Relaxed structures: Cmcm BaPd(010) on Cmc21 MoP2(010)

7 cells of BaPd(010) on 9 of MoP2(010), with [10-2] along [10-2]; the film is strained by +3.3% and −3.3% in the plane and −0.2% along its normal. The learned potential PET-MAD placed the film on the substrate, for up to three pairs of terminations. DFT then relaxed up to 6 Å on each side of the interface, with the rest of the substrate held and the rest of the film rigid, and the same atoms of each slab alone.

The interface (28 Ba, 54 Mo, 108 P and 28 Pd atoms), relaxed in r2SCAN+rVV10:
218
Lattice="3.1557 9.9801 0 -12.6227 4.9901 0 0 0 40.32" pbc="T T F"
P -7.896 3.589 6.584
P -4.74 3.589 6.584
P -1.584 3.589 6.584
P -11.051 8.579 6.584
P -7.896 8.579 6.584
P -4.74 8.579 6.584
P -1.584 8.579 6.584
P 1.571 8.579 6.584
P -7.896 13.569 6.584
Mo -9.47 4.972 7.936
Mo -6.314 4.972 7.936
Mo -3.158 4.972 7.936
Mo -0.003 4.972 7.936
Mo -9.47 9.962 7.936
Mo -6.314 9.962 7.936
Mo -3.158 9.962 7.936
Mo -0.003 9.962 7.936
Mo -9.47 14.952 7.936
P -4.737 1.905 7.985
P -1.581 1.905 7.985
P -11.048 6.895 7.985
P -7.892 6.895 7.985
P -4.737 6.895 7.985
P -1.581 6.895 7.985
P 1.575 6.895 7.985
P -7.892 11.885 7.985
P -4.737 11.885 7.985
P -11.048 4.399 9.668
P -7.893 4.399 9.668
P -4.737 4.399 9.668
P -1.581 4.399 9.668
P -11.048 9.389 9.668
P -7.893 9.389 9.668
P -4.737 9.389 9.668
P -1.581 9.389 9.668
P 1.574 9.389 9.668
Mo -3.16 2.489 9.9
Mo -0.005 2.489 9.9
Mo -9.472 7.479 9.9
Mo -6.316 7.479 9.9
Mo -3.16 7.479 9.9
Mo -0.005 7.479 9.9
Mo -9.472 12.469 9.9
Mo -6.316 12.469 9.9
Mo -3.16 12.469 9.9
P -1.584 1.008 11.105
P -11.051 5.998 11.105
P -7.896 5.998 11.105
P -4.74 5.998 11.105
P -1.584 5.998 11.105
P 1.571 5.998 11.105
P -7.896 10.988 11.105
P -4.74 10.988 11.105
P -1.584 10.988 11.105
P -6.311 3.476 12.197
P -3.156 3.476 12.197
P 0 3.476 12.197
P -9.467 8.466 12.197
P -6.311 8.466 12.197
P -3.156 8.466 12.197
P 0 8.466 12.197
P -9.467 13.456 12.197
P -6.311 13.456 12.197
Mo -11.045 4.99 13.396
Mo -7.889 4.99 13.396
Mo -4.733 4.99 13.396
Mo -1.578 4.99 13.396
Mo 1.578 4.99 13.396
Mo -7.889 9.98 13.396
Mo -4.734 9.98 13.396
Mo -1.578 9.98 13.396
Mo 1.578 9.98 13.396
P -3.156 1.903 13.666
P 0 1.903 13.666
P -9.467 6.893 13.666
P -6.311 6.893 13.666
P -3.156 6.893 13.666
P 0 6.893 13.666
P -9.467 11.883 13.666
P -6.311 11.883 13.666
P -3.156 11.883 13.666
P -9.467 4.398 15.214
P -6.311 4.398 15.214
P -3.156 4.398 15.214
P 0 4.398 15.214
P -9.467 9.388 15.214
P -6.311 9.388 15.214
P -3.156 9.388 15.214
P 0 9.388 15.214
P -9.467 14.378 15.214
Mo -4.733 2.495 15.485
Mo -1.578 2.495 15.485
Mo -11.045 7.485 15.485
Mo -7.889 7.485 15.485
Mo -4.734 7.485 15.485
Mo -1.578 7.485 15.485
Mo 1.578 7.485 15.485
Mo -7.889 12.475 15.485
Mo -4.734 12.475 15.485
P 0 0.981 16.683
P -9.467 5.971 16.683
P -6.311 5.971 16.683
P -3.156 5.971 16.683
P 0 5.971 16.683
P -9.467 10.961 16.683
P -6.311 10.961 16.683
P -3.156 10.961 16.683
P 0 10.961 16.683
P -7.885 3.503 17.776
P -4.733 3.506 17.778
P -1.575 3.507 17.779
P -11.046 8.495 17.782
P -7.889 8.503 17.775
P -4.733 8.496 17.777
P -1.578 8.505 17.77
P 1.581 8.494 17.774
P -7.888 13.49 17.771
Mo 0 0.002 19.014
Mo -9.462 5.005 19.012
Mo -6.313 4.99 19.014
Mo -3.152 5.004 19.026
Mo -0.004 4.997 19.012
Mo -9.466 9.993 19.028
Mo -6.313 9.995 19.008
Mo -3.155 9.989 19.021
Mo 0.003 9.997 19.007
P -4.746 1.92 19.223
P -1.559 1.907 19.203
P -11.054 6.907 19.226
P -7.898 6.9 19.195
P -4.733 6.901 19.211
P -1.601 6.907 19.199
P 1.592 6.895 19.201
P -7.908 11.9 19.211
P -4.707 11.884 19.202
P -11.033 4.408 20.845
P -7.885 4.427 20.887
P -4.731 4.402 20.862
P -1.567 4.445 20.906
Mo -6.33 7.501 20.935
Mo -0.009 7.512 20.914
P -11.057 9.401 20.869
P -7.872 9.438 20.893
P -4.751 9.407 20.869
P -1.561 9.426 20.866
P 1.568 9.409 20.872
Mo -6.296 12.496 20.929
Mo -3.132 2.512 20.954
Mo -0.011 2.487 20.985
Mo -9.457 7.492 20.981
Mo -3.159 7.485 20.998
Mo -9.476 12.46 21.005
Mo -3.16 12.454 21.005
P -4.79 6.13 22.235
P -1.641 1.116 22.305
P -11.005 6.099 22.255
P -7.894 6.144 22.308
P 1.474 6.133 22.25
P -1.521 6.191 22.314
P -4.826 11.095 22.285
P -1.476 11.122 22.29
P -7.795 11.165 22.3
Ba -9.485 3.965 24.251
Ba -3.226 4.463 24.336
Ba 0.078 8.537 24.269
Ba -6.216 7.844 24.481
Ba -9.529 10.375 24.745
Ba 0.072 1.98 24.769
Ba -3.153 11.174 24.877
Pd -0.077 5.204 25.623
Pd -3.1 7.958 25.632
Pd -6.332 4.429 25.681
Pd -9.398 7.232 25.735
Pd -9.451 13.656 25.705
Pd -6.334 10.877 25.838
Pd -3.118 1.543 25.931
Pd -4.695 6.185 26.975
Pd -1.56 3.424 27.094
Pd -10.987 5.431 27.09
Pd 1.53 6.937 27.07
Pd -1.547 9.671 27.148
Pd -4.762 12.693 27.109
Pd -7.87 9.024 27.157
Ba -7.86 5.838 27.91
Ba -1.585 6.557 27.877
Ba -4.727 3.057 27.993
Ba -11.037 8.7 27.977
Ba -4.714 9.333 27.975
Ba 1.615 10.05 27.984
Ba -7.904 12.298 27.977
Ba -1.571 3.343 30.519
Ba -11.038 5.481 30.519
Ba -4.727 6.194 30.519
Ba 1.584 6.907 30.519
Ba -7.883 9.046 30.519
Ba -1.571 9.759 30.519
Ba -4.727 12.61 30.519
Pd -4.725 2.991 31.356
Pd -7.881 5.843 31.356
Pd -1.569 6.556 31.356
Pd -11.036 8.694 31.356
Pd -4.725 9.407 31.356
Pd 1.586 10.12 31.356
Pd -7.881 12.259 31.356
Pd 0.015 1.924 32.842
Pd -9.452 4.062 32.842
Pd -3.141 4.775 32.842
Pd -6.296 7.627 32.842
Pd 0.015 8.339 32.842
Pd -9.452 10.478 32.842
Pd -3.141 11.191 32.842
Ba -3.142 1.569 33.816
Ba -6.298 4.42 33.816
Ba 0.014 5.133 33.816
Ba -9.453 7.271 33.816
Ba -3.142 7.984 33.816
Ba -6.298 10.836 33.816
Ba -9.453 13.687 33.816

The strained slab of Cmcm BaPd(010) alone (28 Ba and 28 Pd atoms), relaxed in r2SCAN+rVV10:
56
Lattice="3.1557 9.9801 0 -12.6227 4.9901 0 0 0 22.4" pbc="T T F"
Ba -0.108 2.01 6.561
Ba -9.575 4.149 6.561
Ba -3.263 4.862 6.561
Ba -6.419 7.713 6.561
Ba -0.107 8.427 6.561
Ba -9.575 10.565 6.561
Ba -3.263 11.277 6.561
Pd -3.262 1.651 7.526
Pd -6.416 4.505 7.527
Pd -0.106 5.216 7.526
Pd -9.574 7.353 7.527
Pd -3.261 8.069 7.526
Pd -6.418 10.919 7.527
Pd -9.574 13.77 7.526
Pd -1.675 3.426 9.007
Pd -11.143 5.564 9.007
Pd -4.83 6.279 9.007
Pd 1.48 6.99 9.008
Pd -7.987 9.129 9.006
Pd -1.675 9.842 9.008
Pd -4.83 12.694 9.006
Ba -4.824 3.064 9.866
Ba -7.98 5.915 9.866
Ba -1.669 6.628 9.866
Ba -11.136 8.767 9.866
Ba -4.824 9.48 9.866
Ba 1.487 10.193 9.867
Ba -7.98 12.331 9.867
Ba -1.636 3.386 12.455
Ba -11.103 5.524 12.455
Ba -4.791 6.237 12.455
Ba 1.52 6.95 12.455
Ba -7.947 9.088 12.455
Ba -1.636 9.801 12.455
Ba -4.791 12.653 12.455
Pd -4.789 3.034 13.292
Pd -7.945 5.886 13.292
Pd -1.634 6.598 13.292
Pd -11.101 8.737 13.292
Pd -4.789 9.45 13.292
Pd 1.522 10.163 13.292
Pd -7.945 12.301 13.292
Pd -0.049 1.966 14.777
Pd -9.516 4.105 14.777
Pd -3.205 4.818 14.777
Pd -6.361 7.669 14.777
Pd -0.049 8.382 14.777
Pd -9.516 10.521 14.777
Pd -3.205 11.234 14.777
Ba -3.206 1.611 15.752
Ba -6.362 4.463 15.752
Ba -0.051 5.176 15.752
Ba -9.518 7.314 15.752
Ba -3.206 8.027 15.752
Ba -6.362 10.879 15.752
Ba -9.518 13.73 15.752
